Relaxed structures from a DFT study of these cases:
- tetrakis(dimethylamido)hafnium adsorbed on a full inhibitor layer of iodoethane (bound by EtI → C2H5* + I*; 1.7 per nm²) on amorphous HfO2 with 6.7 OH per nm²
- the reaction O-H* + Hf(NMe2)4 → O-Hf(NMe2)3* + HNMe2 (Hf(NMe2)4 = tetrakis(dimethylamido)hafnium) at a full inhibitor layer of iodoethane (bound by EtI → C2H5* + I*; 1.7 per nm²) on amorphous HfO2 with 6.7 OH per nm²
- the reaction Hf(NMe2)4 → HfC8H24N4(H)* (in which the surface's O-H bond parts, with what it took from the surface in brackets; Hf(NMe2)4 = tetrakis(dimethylamido)hafnium) at a full inhibitor layer of iodoethane (bound by EtI → C2H5* + I*; 1.7 per nm²) on amorphous HfO2 with 6.7 OH per nm²
- the reaction [I]* + Hf(NMe2)4 → NMe2* + [I]Hf(NMe2)3 (Hf(NMe2)4 = tetrakis(dimethylamido)hafnium) at a full inhibitor layer of iodoethane (bound by EtI → C2H5* + I*; 1.7 per nm²) on amorphous HfO2 with 6.7 OH per nm²
- tetrakis(dimethylamido)hafnium adsorbed on a full inhibitor layer of iodoethane (bound by EtI → C2H5* + I*; 1.7 per nm²), less one molecule per cell, on amorphous HfO2 with 6.7 OH per nm²
- the reaction O-H* + Hf(NMe2)4 → O-Hf(NMe2)3* + HNMe2 (Hf(NMe2)4 = tetrakis(dimethylamido)hafnium) at a full inhibitor layer of iodoethane (bound by EtI → C2H5* + I*; 1.7 per nm²), less one molecule per cell, on amorphous HfO2 with 6.7 OH per nm²
- the reaction [I]* + Hf(NMe2)4 → NMe2* + [I]Hf(NMe2)3 (Hf(NMe2)4 = tetrakis(dimethylamido)hafnium) at a full inhibitor layer of iodoethane (bound by EtI → C2H5* + I*; 1.7 per nm²), less one molecule per cell, on amorphous HfO2 with 6.7 OH per nm²
- the reaction Hf(NMe2)4 → HfC8H24N4(H)* (in which the surface's O-H bond parts, with what it took from the surface in brackets; Hf(NMe2)4 = tetrakis(dimethylamido)hafnium) at a full inhibitor layer of iodoethane (bound by EtI → C2H5* + I*; 1.7 per nm²), less one molecule per cell, on amorphous HfO2 with 6.7 OH per nm²

They can include metastable forms and reference structures, such as a clean host or a free molecule. Learned potentials proposed many of the starting structures, and made any amorphous part.

A slab (C4H24Hf28I2O63), relaxed in r2SCAN+rVV10 with the first 49 atoms held:
121
Lattice="11.0452 0 0 -0.3012 10.8186 0 0 0 27.5" pbc="T T F"
H 3.936 6.808 6
O 4.147 7.473 6.655
H 0.503 1.544 7.021
H 2.618 3.776 7.005
O 1.034 0.885 7.479
O 1.971 3.436 7.627
H 6.892 8.544 7.691
O 1.544 9.102 7.869
O 9.528 8.735 8.066
Hf 3.057 7.979 8.209
H 4.377 10.627 8.22
O 2.018 6.307 8.3
O 4.565 9.685 8.312
O 6.901 8.257 8.61
Hf -0.088 9.996 8.559
O 10.165 4.413 8.75
Hf 2.333 1.742 8.914
O 4.261 1.958 8.916
Hf 1.026 4.792 8.981
H 6.879 6.044 8.958
O 9.872 0.572 9.287
O 6.962 5.309 9.578
O 7.571 2.533 9.751
Hf 8.725 8.243 9.782
O 1.72 0.124 9.932
Hf 5.617 9.168 10.042
O 1.548 3.061 10.13
Hf 8.717 4.309 10.109
O 3.958 7.954 10.117
Hf 5.618 2.347 10.356
O 9.403 6.454 10.389
O 10.53 9.066 10.431
O 5.564 0.263 10.567
Hf 8.797 1.012 10.78
O 7.66 9.826 10.836
O 0.983 5.385 10.872
O 5.046 4.194 10.951
O 6.887 7.56 10.973
O 9.74 2.813 11.215
Hf 6.206 5.764 11.69
O 1.466 8.172 11.661
Hf 0.733 10.249 11.7
Hf -0.152 6.857 11.828
Hf 0.517 3.438 11.92
O 7.726 4.499 11.956
O 4.279 2.079 12.061
O 6.846 1.814 12.203
Hf 3.387 7.977 12.179
O 5.192 9.052 12.168
O 10.021 0.16 12.216
O 1.024 1.497 12.365
O 4.157 6.146 12.358
O 10.303 5.062 12.632
O 2.779 10.191 12.565
Hf 5.246 0.338 12.653
Hf 4.029 3.936 12.802
O 9.384 8.094 12.789
Hf 7.337 8.705 12.783
O 2.051 4.099 13.157
O 6.747 6.879 13.455
Hf 7.441 3.188 13.592
O 5.778 4.387 13.592
O 6.72 10.464 13.59
O 0.451 9.845 13.757
Hf 10.748 1.048 13.969
O 0.41 6.884 13.977
O 8.829 1.765 14.141
O -0.048 3.135 14.177
O 2.953 8.125 14.281
O 4.454 0.15 14.503
O 3.832 2.755 14.607
Hf 10.275 5.115 14.622
Hf 10.049 8.576 14.693
Hf 2.308 10.161 14.67
O 8.294 4.738 14.791
O 7.911 8.646 14.891
O 6.465 1.969 14.98
H 5.604 5.122 14.978
O 1.532 1.189 15.065
Hf 1.889 3.27 15.06
Hf 7.869 0.356 15.277
O 3.286 5.16 15.263
Hf 7.495 6.621 15.35
O 9.541 10.496 15.277
Hf 1.997 6.7 15.358
O 9.531 6.812 15.649
O 0.835 4.962 15.83
O 5.763 5.566 15.875
Hf 4.742 1.576 15.968
O 0.935 8.608 16.059
O 6.257 0.074 16.624
O 3.095 10.804 16.662
O 2.929 3.029 16.941
H 5.617 10.045 16.925
Hf 4.204 4.882 17.08
O 2.95 6.694 17.211
H 2.74 0.187 17.335
O 5.402 3.141 17.275
O 7.148 7.279 17.289
H 0.788 0.137 17.354
H 6.37 3.201 17.385
I 8.929 2.161 17.527
H 8.588 8.721 17.512
C 0.86 8.815 17.497
H 10.104 10.032 17.685
H 2.516 2.938 17.817
H 0.375 7.937 17.939
H 1.887 8.859 17.868
C 0.125 10.075 17.892
H 6.287 6.592 17.962
H 2.668 6.907 18.106
C 7.985 8.055 18.139
O 5.502 5.928 18.387
H 9.501 6.542 18.364
H 7.352 8.697 18.763
C 8.866 7.169 18.994
H 0.247 10.242 18.965
H 5.32 6.005 19.328
H 8.261 6.511 19.621
H 9.498 7.771 19.651
I 2.884 4.586 19.783

A slab (C12H48Hf29I2N4O63), relaxed in r2SCAN+rVV10 with the first 49 atoms held:
158
Lattice="11.0452 0 0 -0.3012 10.8186 0 0 0 32.5" pbc="T T F"
H 3.936 6.808 6
O 4.147 7.473 6.655
H 0.503 1.544 7.021
H 2.618 3.776 7.005
O 1.034 0.885 7.479
O 1.971 3.436 7.627
H 6.892 8.544 7.691
O 1.544 9.102 7.869
O 9.528 8.735 8.066
Hf 3.057 7.979 8.209
H 4.377 10.627 8.22
O 2.018 6.307 8.3
O 4.565 9.685 8.312
O 6.901 8.257 8.61
Hf -0.088 9.996 8.559
O 10.165 4.413 8.75
Hf 2.333 1.742 8.914
O 4.261 1.958 8.916
Hf 1.026 4.792 8.981
H 6.879 6.044 8.958
O 9.872 0.572 9.287
O 6.962 5.309 9.578
O 7.571 2.533 9.751
Hf 8.725 8.243 9.782
O 1.72 0.124 9.932
Hf 5.617 9.168 10.042
O 1.548 3.061 10.13
Hf 8.717 4.309 10.109
O 3.958 7.954 10.117
Hf 5.618 2.347 10.356
O 9.403 6.454 10.389
O 10.53 9.066 10.431
O 5.564 0.263 10.567
Hf 8.797 1.012 10.78
O 7.66 9.826 10.836
O 0.983 5.385 10.872
O 5.046 4.194 10.951
O 6.887 7.56 10.973
O 9.74 2.813 11.216
Hf 6.206 5.764 11.69
O 1.466 8.172 11.661
Hf 0.733 10.249 11.7
Hf -0.152 6.857 11.828
Hf 0.517 3.438 11.92
O 7.726 4.499 11.956
O 4.279 2.079 12.061
O 6.846 1.814 12.203
Hf 3.387 7.977 12.179
O 5.192 9.052 12.168
O 10.027 0.164 12.212
O 1.03 1.498 12.366
O 4.15 6.146 12.356
O 10.294 5.057 12.621
O 2.778 10.19 12.568
Hf 5.255 0.34 12.652
Hf 4.027 3.94 12.798
O 9.379 8.097 12.793
Hf 7.327 8.681 12.799
O 2.049 4.107 13.156
O 6.744 6.867 13.464
Hf 7.432 3.197 13.592
O 5.772 4.392 13.593
O 6.723 10.455 13.6
O 0.45 9.845 13.753
Hf 10.745 1.048 13.963
O 0.425 6.87 13.953
O 8.825 1.771 14.135
O -0.046 3.13 14.166
O 2.965 8.129 14.292
O 4.455 0.15 14.504
O 3.827 2.753 14.591
Hf 10.273 5.102 14.608
Hf 10.045 8.578 14.691
Hf 2.306 10.159 14.664
O 8.295 4.726 14.809
O 7.9 8.625 14.93
O 6.46 1.977 14.979
H 5.541 5.198 14.986
O 1.528 1.188 15.068
Hf 1.889 3.267 15.051
Hf 7.868 0.367 15.276
O 3.292 5.164 15.26
Hf 1.993 6.687 15.329
O 9.531 10.494 15.262
Hf 7.518 6.605 15.407
O 9.56 6.802 15.61
O 0.831 4.949 15.824
O 5.716 5.615 15.887
Hf 4.731 1.584 15.957
O 0.918 8.606 16.04
O 6.26 0.104 16.63
O 3.081 10.81 16.666
O 2.953 3.005 16.929
H 5.644 10.069 16.941
Hf 4.208 4.896 17.103
H 0.739 0.129 17.33
H 2.69 0.22 17.295
O 5.401 3.158 17.264
O 2.813 6.664 17.261
H 6.369 3.221 17.364
O 7.354 6.963 17.404
I 8.973 2.154 17.519
C 0.832 8.81 17.476
H 10.065 10.009 17.67
H 2.509 2.88 17.783
H 9.861 5.929 17.84
H 8.917 8.249 17.805
H 0.342 7.931 17.914
H 1.856 8.845 17.854
C 0.088 10.064 17.871
H 2.229 6.491 18.018
H 6.123 6.285 18.188
C 8.365 7.432 18.29
H 5.721 8.463 18.517
H 4.468 9.744 18.519
O 5.302 5.844 18.578
C 9.312 6.32 18.697
H 0.21 10.235 18.944
H 3.603 7.617 18.975
H 8.761 5.494 19.148
C 5.011 9.017 19.134
H 7.878 7.849 19.18
H 10.033 6.678 19.437
H 7.051 4.114 19.488
I 2.408 4.572 19.699
H 6.267 2.561 19.788
N 4.063 8.077 19.758
H 5.563 9.562 19.897
H 2.668 9.677 19.954
C 6.685 3.454 20.277
C 3.041 8.812 20.517
Hf 5.066 6.022 20.789
H 2.209 8.151 20.751
H 7.561 3.119 20.856
N 5.71 4.119 21.113
H 8.118 5.43 21.377
N 6.741 7.022 21.406
H 8.855 7.04 21.449
H 7.325 9.068 21.477
H 3.464 9.169 21.457
H 4.719 2.331 21.631
C 8.006 6.431 21.791
H 1.892 6.371 21.898
H 5.626 8.748 21.887
C 6.642 8.356 21.968
C 5.195 3.203 22.109
N 3.917 6.285 22.479
H 4.447 3.69 22.733
H 5.997 2.818 22.757
C 2.51 6.383 22.794
H 8.091 6.355 22.887
H 6.898 8.351 23.038
H 2.182 5.541 23.425
H 2.286 7.305 23.355
H 5.738 6.145 23.554
C 4.671 6.293 23.728
H 4.541 7.24 24.275
H 4.331 5.487 24.395

A slab (C12H48Hf29I2N4O63), relaxed in r2SCAN+rVV10 with the first 49 atoms held:
158
Lattice="11.0452 0 0 -0.3012 10.8186 0 0 0 32.5" pbc="T T F"
H 3.936 6.808 6
O 4.147 7.473 6.655
H 0.503 1.544 7.021
H 2.618 3.776 7.005
O 1.034 0.885 7.479
O 1.971 3.436 7.627
H 6.892 8.544 7.691
O 1.544 9.102 7.869
O 9.528 8.735 8.066
Hf 3.057 7.979 8.209
H 4.377 10.627 8.22
O 2.018 6.307 8.3
O 4.565 9.685 8.312
O 6.901 8.257 8.61
Hf -0.088 9.996 8.559
O 10.165 4.413 8.75
Hf 2.333 1.742 8.914
O 4.261 1.958 8.916
Hf 1.026 4.792 8.981
H 6.879 6.044 8.958
O 9.872 0.572 9.287
O 6.962 5.309 9.578
O 7.571 2.533 9.751
Hf 8.725 8.243 9.782
O 1.72 0.124 9.932
Hf 5.617 9.168 10.042
O 1.548 3.061 10.13
Hf 8.717 4.309 10.109
O 3.958 7.954 10.117
Hf 5.618 2.347 10.356
O 9.403 6.454 10.389
O 10.53 9.066 10.431
O 5.564 0.263 10.567
Hf 8.797 1.012 10.78
O 7.66 9.826 10.836
O 0.983 5.385 10.872
O 5.046 4.194 10.951
O 6.887 7.56 10.973
O 9.74 2.813 11.216
Hf 6.206 5.764 11.69
O 1.466 8.172 11.661
Hf 0.733 10.249 11.7
Hf -0.152 6.857 11.828
Hf 0.517 3.438 11.92
O 7.726 4.499 11.956
O 4.279 2.079 12.061
O 6.846 1.814 12.203
Hf 3.387 7.977 12.179
O 5.192 9.052 12.168
O 10.02 0.178 12.216
O 1.031 1.505 12.364
O 4.16 6.144 12.365
O 2.763 10.188 12.539
Hf 5.288 0.351 12.642
O 10.302 5.062 12.613
Hf 4.028 3.931 12.788
O 9.372 8.087 12.778
Hf 7.336 8.69 12.784
O 2.067 4.134 13.218
O 6.726 6.878 13.477
Hf 7.433 3.191 13.604
O 5.768 4.381 13.594
O 6.734 10.461 13.567
O 0.424 9.862 13.744
Hf 10.749 1.068 13.97
O 0.392 6.901 14.008
O 8.823 1.763 14.147
O -0.039 3.142 14.172
O 2.839 8.118 14.253
O 4.421 0.166 14.456
Hf 10.256 5.133 14.599
Hf 2.278 10.155 14.597
O 3.838 2.859 14.655
Hf 10.026 8.573 14.694
O 8.281 4.727 14.789
O 6.433 1.915 14.928
O 7.899 8.674 14.888
O 1.551 1.215 15.069
Hf 1.895 3.308 15.121
H 5.652 4.964 15.136
Hf 7.873 0.326 15.261
O 9.551 10.508 15.288
Hf 7.457 6.622 15.386
Hf 1.942 6.786 15.528
O 3.242 5.296 15.733
O 9.482 6.811 15.652
O 0.798 4.973 15.784
Hf 4.707 1.53 15.936
O 5.859 5.409 16.011
O 0.791 8.638 16.086
O 6.251 0.05 16.602
O 3.073 10.672 16.623
O 3.26 7.91 16.906
O 3.023 2.856 17.02
H 3.302 8.887 16.975
H 5.719 10.024 17.002
H 0.285 0.105 17.082
H 2.647 0.092 17.211
O 5.548 2.996 17.186
H 6.527 3.029 17.168
O 7.012 7.382 17.244
Hf 4.385 4.72 17.342
I 8.944 2.188 17.507
C 0.415 8.827 17.489
H 8.494 8.797 17.51
H 3.885 7.474 17.561
H 10.535 8.265 17.63
H 2.538 2.637 17.825
H 5.775 6.875 17.945
C 0.231 10.273 17.918
C 7.846 8.136 18.108
H 1.169 8.335 18.105
O 4.887 6.501 18.305
H 9.263 6.532 18.393
H 1.105 10.661 18.454
H 10.446 10.353 18.621
I 1.674 5.559 18.722
H 7.221 8.798 18.723
H 3.308 9.79 18.95
C 8.668 7.223 18.996
H 4.904 9.018 19.003
H 6.685 4.725 19.218
H 6.395 2.986 19.364
N 4.639 4.191 19.537
H 4.291 2.099 19.55
H 8.007 6.642 19.644
H 9.347 7.797 19.633
C 4.056 9.337 19.62
C 6.086 3.967 19.736
H 2.872 3.11 19.944
C 3.953 3.015 20.064
H 4.421 10.155 20.267
N 3.509 8.242 20.376
H 1.541 9.028 20.36
Hf 4.268 6.316 20.494
H 6.36 4.007 20.794
H 6.209 8.761 20.867
H 4.15 2.875 21.135
C 2.313 8.677 21.067
H 1.81 4.243 21.362
N 6.01 6.753 21.479
H 7.684 8.046 21.532
H 1.881 7.86 21.644
C 6.589 8.074 21.622
H 2.519 9.515 21.752
N 3.188 5.651 22.108
H 7.627 5.576 22.203
C 2.074 4.746 22.288
C 6.594 5.857 22.459
H 6.007 4.941 22.562
H 1.177 5.284 22.636
H 6.36 8.507 22.609
H 2.298 3.979 23.046
H 4.246 7.063 23.277
C 3.457 6.316 23.378
H 6.622 6.331 23.452
H 2.558 6.83 23.748
H 3.76 5.597 24.154

A slab (C6H30Hf28INO63), relaxed in r2SCAN+rVV10 with the first 49 atoms held:
129
Lattice="11.0452 0 0 -0.3012 10.8186 0 0 0 32.5" pbc="T T F"
H 3.936 6.808 6
O 4.147 7.473 6.655
H 0.503 1.544 7.021
H 2.618 3.776 7.005
O 1.034 0.885 7.479
O 1.971 3.436 7.627
H 6.892 8.544 7.691
O 1.544 9.102 7.869
O 9.528 8.735 8.066
Hf 3.057 7.979 8.209
H 4.377 10.627 8.22
O 2.018 6.307 8.3
O 4.565 9.685 8.312
O 6.901 8.257 8.61
Hf -0.088 9.996 8.559
O 10.165 4.413 8.75
Hf 2.333 1.742 8.914
O 4.261 1.958 8.916
Hf 1.026 4.792 8.981
H 6.879 6.044 8.958
O 9.872 0.572 9.287
O 6.962 5.309 9.578
O 7.571 2.533 9.751
Hf 8.725 8.243 9.782
O 1.72 0.124 9.932
Hf 5.617 9.168 10.042
O 1.548 3.061 10.13
Hf 8.717 4.309 10.109
O 3.958 7.954 10.117
Hf 5.618 2.347 10.356
O 9.403 6.454 10.389
O 10.53 9.066 10.431
O 5.564 0.263 10.567
Hf 8.797 1.012 10.78
O 7.66 9.826 10.836
O 0.983 5.385 10.872
O 5.046 4.194 10.951
O 6.887 7.56 10.973
O 9.74 2.813 11.216
Hf 6.206 5.764 11.69
O 1.466 8.172 11.661
Hf 0.733 10.249 11.7
Hf -0.152 6.857 11.828
Hf 0.517 3.438 11.92
O 7.726 4.499 11.956
O 4.279 2.079 12.061
O 6.846 1.814 12.203
Hf 3.387 7.977 12.179
O 5.192 9.052 12.168
O 10.011 0.163 12.229
O 1.015 1.491 12.369
O 4.154 6.161 12.358
O 10.297 5.054 12.625
O 2.787 10.21 12.562
Hf 5.243 0.35 12.652
Hf 4.009 3.943 12.783
O 9.378 8.097 12.79
Hf 7.338 8.715 12.784
O 2.036 4.107 13.154
O 6.753 6.874 13.446
Hf 7.43 3.189 13.593
O 5.776 4.405 13.561
O 6.719 10.471 13.608
O 0.453 9.842 13.77
Hf 10.751 1.05 13.986
O 0.407 6.866 13.962
O 8.828 1.777 14.17
O -0.041 3.132 14.213
O 2.926 8.16 14.306
O 4.472 0.193 14.51
O 3.856 2.759 14.502
Hf 10.288 5.095 14.617
Hf 2.335 10.212 14.648
Hf 10.038 8.57 14.697
O 8.298 4.724 14.784
O 7.889 8.622 14.904
O 6.475 2.03 15.025
H 5.611 5.076 14.955
O 1.546 1.186 15.062
Hf 1.949 3.277 15.104
O 3.265 5.182 15.241
Hf 7.839 0.39 15.289
Hf 7.472 6.588 15.313
O 9.523 10.489 15.297
Hf 1.979 6.712 15.361
O 9.499 6.788 15.639
O 0.831 4.981 15.864
O 5.771 5.504 15.863
Hf 4.685 1.67 15.991
O 0.817 8.489 16.106
O 6.222 0.117 16.642
O 3.374 0.036 16.659
O 3.072 3.01 16.834
H 5.513 10.082 16.815
Hf 4.169 4.811 17.057
H 2.639 0.368 17.185
O 2.957 6.655 17.236
O 6.97 7.276 17.288
O 5.476 3.142 17.369
H 6.448 3.193 17.383
H 10.223 8.412 17.357
C 0.263 8.539 17.437
I 8.978 2.09 17.641
H 8.203 8.887 17.557
H 0.263 10.687 17.574
H 6.23 6.675 17.84
H 3.101 7.286 17.943
H 0.618 7.667 18
C 7.615 8.198 18.17
C 0.551 9.822 18.178
H 1.162 4.834 18.465
O 5.319 5.937 18.471
H 1.601 9.889 18.466
H 9.198 6.823 18.662
H 6.847 8.795 18.673
H 2.879 3.295 18.805
H 5.783 5.414 19.13
H -0.053 9.857 19.088
N 3.059 4.236 19.152
C 8.481 7.467 19.175
C 1.751 4.868 19.382
H 1.899 5.909 19.671
H 7.871 6.844 19.831
H 9.025 8.18 19.798
H 4.762 3.591 20.189
H 1.2 4.359 20.181
C 3.85 4.159 20.381
H 4.113 5.167 20.705
H 3.294 3.67 21.188

A slab (C10H43Hf29IN4O63), relaxed in r2SCAN+rVV10 with the first 49 atoms held:
150
Lattice="11.0452 0 0 -0.3012 10.8186 0 0 0 32.5" pbc="T T F"
H 3.936 6.808 6
O 4.147 7.473 6.655
H 0.503 1.544 7.021
H 2.618 3.776 7.005
O 1.034 0.885 7.479
O 1.971 3.436 7.627
H 6.892 8.544 7.691
O 1.544 9.102 7.869
O 9.528 8.735 8.066
Hf 3.057 7.979 8.209
H 4.377 10.627 8.22
O 2.018 6.307 8.3
O 4.565 9.685 8.312
O 6.901 8.257 8.61
Hf -0.088 9.996 8.559
O 10.165 4.413 8.75
Hf 2.333 1.742 8.914
O 4.261 1.958 8.916
Hf 1.026 4.792 8.981
H 6.879 6.044 8.958
O 9.872 0.572 9.287
O 6.962 5.309 9.578
O 7.571 2.533 9.751
Hf 8.725 8.243 9.782
O 1.72 0.124 9.932
Hf 5.617 9.168 10.042
O 1.548 3.061 10.13
Hf 8.717 4.309 10.109
O 3.958 7.954 10.117
Hf 5.618 2.347 10.356
O 9.403 6.454 10.389
O 10.53 9.066 10.431
O 5.564 0.263 10.567
Hf 8.797 1.012 10.78
O 7.66 9.826 10.836
O 0.983 5.385 10.872
O 5.046 4.194 10.951
O 6.887 7.56 10.973
O 9.74 2.813 11.216
Hf 6.206 5.764 11.69
O 1.466 8.172 11.661
Hf 0.733 10.249 11.7
Hf -0.152 6.857 11.828
Hf 0.517 3.438 11.92
O 7.726 4.499 11.956
O 4.279 2.079 12.061
O 6.846 1.814 12.203
Hf 3.387 7.977 12.179
O 5.192 9.052 12.168
O 9.992 0.181 12.228
O 1.013 1.502 12.352
O 4.172 6.128 12.351
O 10.271 5.045 12.575
O 2.79 10.189 12.576
Hf 5.197 0.295 12.657
Hf 4.024 3.952 12.792
O 9.382 8.111 12.811
Hf 7.352 8.706 12.793
O 2.052 4.083 13.152
O 6.747 6.876 13.463
Hf 7.438 3.152 13.595
O 5.774 4.318 13.62
O 6.704 10.463 13.578
O 0.446 9.895 13.715
O 0.4 6.864 13.896
Hf 10.758 1.059 13.959
O -0.079 3.155 14.177
O 8.834 1.75 14.29
O 3.004 8.101 14.251
O 4.479 0.032 14.566
Hf 10.243 5.145 14.553
O 3.805 2.784 14.725
Hf 10.138 8.58 14.727
Hf 2.235 10.086 14.741
O 8.275 4.714 14.81
H 5.579 5.094 15.013
O 7.871 8.688 14.96
O 1.511 1.223 15.062
O 6.497 1.896 15.063
Hf 1.832 3.334 15.086
Hf 7.92 0.231 15.303
O 3.226 5.202 15.258
O 9.589 10.479 15.275
Hf 7.48 6.609 15.368
Hf 1.905 6.819 15.372
O 9.511 6.806 15.578
O 0.749 5.035 15.801
Hf 4.739 1.543 15.899
O 5.735 5.523 15.909
O 0.962 8.621 15.856
O 3.307 0.073 16.688
H 8.981 3.147 16.703
H 10.672 1.612 16.92
H 5.512 9.957 16.867
O 6.012 10.786 16.887
O 2.5 3.363 17.078
Hf 4.075 4.91 17.063
H 7.338 2.865 17.241
O 2.951 6.75 17.204
H 2.6 0.351 17.281
N 8.647 1.162 17.373
C 8.377 2.613 17.45
O 5.043 3.024 17.389
O 7.336 7.079 17.373
H 9.007 8.279 17.542
H 10.425 0.01 17.589
C 10.083 1.04 17.654
H 1.938 3.485 17.856
H 9.72 5.952 18.077
H 6.327 6.369 18.056
H 2.675 7.063 18.073
C 8.372 7.638 18.171
H 4.873 8.157 18.207
H 5.454 2.693 18.25
H 4.157 9.77 18.271
H 8.662 3.023 18.431
O 5.53 5.777 18.429
H 10.322 1.44 18.648
C 9.217 6.565 18.828
H 7.913 8.281 18.926
C 4.66 9.008 18.868
Hf 7.204 0.37 18.96
H 5.195 6.092 19.278
H 8.591 5.918 19.45
H 9.786 9.774 19.384
H 4.214 0.686 19.534
H 9.983 7.012 19.466
N 5.853 9.505 19.535
H 3.921 8.66 19.606
N 5.963 1.869 19.67
I 2.737 5.03 19.941
C 4.62 1.499 20.136
H 3.938 2.353 20.067
H 7.49 3.246 20.181
H 5.852 3.922 20.178
H 6.378 7.586 20.298
N 8.643 0.13 20.374
C 6.445 3.033 20.415
C 9.568 10.179 20.372
C 6.182 8.619 20.635
H 10.431 10.785 20.684
H 9.499 9.331 21.07
H 4.64 1.165 21.182
H 7.073 8.956 21.161
H 5.354 8.559 21.355
H 6.367 2.87 21.498
C 8.346 0.583 21.726
H 7.347 1.017 21.79
H 9.067 1.338 22.069
H 8.082 10.565 22.438

A slab (C10H43Hf29IN4O63), relaxed in r2SCAN+rVV10 with the first 49 atoms held:
150
Lattice="11.0452 0 0 -0.3012 10.8186 0 0 0 32.5" pbc="T T F"
H 3.936 6.808 6
O 4.147 7.473 6.655
H 0.503 1.544 7.021
H 2.618 3.776 7.005
O 1.034 0.885 7.479
O 1.971 3.436 7.627
H 6.892 8.544 7.691
O 1.544 9.102 7.869
O 9.528 8.735 8.066
Hf 3.057 7.979 8.209
H 4.377 10.627 8.22
O 2.018 6.307 8.3
O 4.565 9.685 8.312
O 6.901 8.257 8.61
Hf -0.088 9.996 8.559
O 10.165 4.413 8.75
Hf 2.333 1.742 8.914
O 4.261 1.958 8.916
Hf 1.026 4.792 8.981
H 6.879 6.044 8.958
O 9.872 0.572 9.287
O 6.962 5.309 9.578
O 7.571 2.533 9.751
Hf 8.725 8.243 9.782
O 1.72 0.124 9.932
Hf 5.617 9.168 10.042
O 1.548 3.061 10.13
Hf 8.717 4.309 10.109
O 3.958 7.954 10.117
Hf 5.618 2.347 10.356
O 9.403 6.454 10.389
O 10.53 9.066 10.431
O 5.564 0.263 10.567
Hf 8.797 1.012 10.78
O 7.66 9.826 10.836
O 0.983 5.385 10.872
O 5.046 4.194 10.951
O 6.887 7.56 10.973
O 9.74 2.813 11.216
Hf 6.206 5.764 11.69
O 1.466 8.172 11.661
Hf 0.733 10.249 11.7
Hf -0.152 6.857 11.828
Hf 0.517 3.438 11.92
O 7.726 4.499 11.956
O 4.279 2.079 12.061
O 6.846 1.814 12.203
Hf 3.387 7.977 12.179
O 5.192 9.052 12.168
O 9.981 0.179 12.25
O 1.01 1.498 12.362
O 4.178 6.14 12.356
Hf 5.152 0.31 12.649
O 10.282 5.048 12.606
O 2.785 10.185 12.574
Hf 4.035 3.944 12.802
O 9.411 8.113 12.816
Hf 7.379 8.694 12.754
O 2.058 4.095 13.154
O 6.788 6.879 13.455
O 6.698 10.464 13.499
Hf 7.436 3.171 13.591
O 5.788 4.375 13.609
O 0.442 9.91 13.738
O 0.414 6.853 13.928
Hf 10.759 1.064 13.988
O -0.052 3.148 14.184
O 8.828 1.761 14.269
O 3.007 8.097 14.262
O 4.457 0.103 14.552
O 3.832 2.757 14.603
Hf 10.27 5.139 14.594
O 8.297 4.724 14.848
Hf 10.151 8.621 14.757
Hf 2.257 10.094 14.763
O 7.89 8.732 14.891
O 6.47 1.931 14.991
H 5.619 5.148 15.005
O 1.525 1.213 15.093
Hf 1.894 3.31 15.067
Hf 7.826 0.214 15.159
O 3.246 5.179 15.314
Hf 7.504 6.671 15.359
Hf 1.917 6.822 15.396
O 9.56 10.53 15.371
O 9.531 6.841 15.616
O 0.798 4.979 15.838
O 5.772 5.605 15.893
O 0.974 8.621 15.876
Hf 4.719 1.575 15.956
O 6.401 0.164 16.706
O 3.094 10.805 16.699
H 8.322 2.48 16.787
H 10.086 2.537 16.801
O 2.951 3.034 16.95
Hf 4.163 4.945 17.075
O 5.414 3.204 17.217
H 6.358 3.388 17.154
H 5.856 10.183 17.182
O 2.927 6.725 17.251
O 7.192 7.37 17.284
H 8.353 9.072 17.306
H 2.753 0.121 17.404
C 9.209 2.232 17.398
H 9.266 1.134 17.489
H 2.562 2.897 17.829
H 0.439 0.646 17.96
H 9.985 4.692 18.038
H 6.266 6.658 18.007
C 7.877 8.378 18.012
H 8.213 4.653 18.123
H 2.73 7.146 18.091
O 5.499 6.017 18.394
H 9.669 7.243 18.382
H 0.572 9.851 18.528
C 9.135 4.293 18.613
H 7.145 8.965 18.584
N 9.178 2.853 18.695
C 0.783 0.087 18.835
C 8.927 7.815 18.944
H 1.8 0.444 19.091
H 5.353 6.062 19.343
H 5.687 0.276 19.474
H 6.332 1.924 19.46
H 9.43 8.638 19.458
H 9.17 4.726 19.613
H 8.476 7.161 19.694
I 2.996 4.481 19.843
N 10.939 0.258 19.96
C 6.251 1.019 20.064
Hf 9.332 1.51 20.209
N 7.558 0.521 20.44
H 6.633 9.328 20.705
H 5.636 1.256 20.946
H 0.096 9.265 20.956
C 0.069 10.352 21.124
C 7.156 10.139 21.24
H 1.086 10.666 21.406
H 8.146 9.758 21.508
H 0.612 2.678 21.591
N 9.578 2.554 21.922
H 10.469 10.538 21.989
H 6.599 10.315 22.172
C 10.906 2.98 22.328
H -0.077 4.073 22.424
H 7.581 2.596 22.56
C 8.568 2.929 22.887
H 8.529 4.02 23.023
H 0.147 2.546 23.297
H 8.765 2.487 23.875
